Relaxed crystal structures

SmFe6Ga6 (Immm), relaxed in r2SCAN:
{"group": "Immm", "cell": {"a": 5.018, "b": 8.616, "c": 8.651}, "sites": [["Sm", "2a", 0, 0, 0], ["Fe", "4h", 0, 0.2578, 0.5], ["Fe", "8k", 0.25, 0.25, 0.25], ["Ga", "4g", 0, 0.3347, 0], ["Ga", "4i", 0, 0, 0.3472], ["Ga", "4j", 0.5, 0, 0.1923]]}

LaFe9Ga4C (I4/mcm), relaxed in r2SCAN:
{"group": "I4/mcm", "cell": {"a": 8.444, "c": 11.603}, "sites": [["La", "4a", 0, 0, 0.25], ["Fe", "4d", 0, 0.5, 0], ["Fe", "16k", 0.0632, 0.2121, 0], ["Fe", "16l", 0.1097, 0.6097, 0.3254], ["Ga", "16l", 0.1823, 0.6823, 0.1211], ["C", "4c", 0, 0, 0]]}

Y2Fe14Ga3C2 (C2/m), relaxed in r2SCAN:
{"group": "C2/m", "cell": {"a": 9.807, "b": 8.64, "c": 6.598, "beta": 98.79}, "sites": [["Y", "4i", 0.3488, 0, 0.656], ["Fe", "4g", 0, 0.2892, 0], ["Fe", "4i", 0.0919, 0, 0.9072], ["Fe", "4i", 0.3434, 0, 0.15], ["Fe", "8j", 0.0967, 0.2486, 0.6542], ["Fe", "8j", 0.142, 0.1426, 0.2835], ["Ga", "2c", 0, 0, 0.5], ["Ga", "4e", 0.25, 0.25, 0], ["C", "4f", 0.25, 0.25, 0.5]]}

LaFe10Ga3C (Fmm2), relaxed in r2SCAN:
{"group": "Fmm2", "cell": {"a": 11.931, "b": 11.879, "c": 11.648}, "sites": [["La", "8b", 0.25, 0.25, 0], ["Fe", "4a", 0, 0, 0.2513], ["Fe", "4a", 0, 0, 0.7484], ["Fe", "8c", 0, 0.1113, 0.4254], ["Fe", "8c", 0, 0.109, 0.0729], ["Fe", "8d", 0.111, 0, 0.9286], ["Fe", "8d", 0.1126, 0, 0.5708], ["Fe", "8d", 0.1794, 0, 0.1381], ["Fe", "16e", 0.1121, 0.1757, 0.2471], ["Fe", "16e", 0.178, 0.1077, 0.746], ["Ga", "8c", 0, 0.1812, 0.6261], ["Ga", "8c", 0, 0.1806, 0.8678], ["Ga", "8d", 0.1811, 0, 0.3682], ["C", "8b", 0.25, 0.25, 0.2506]]}
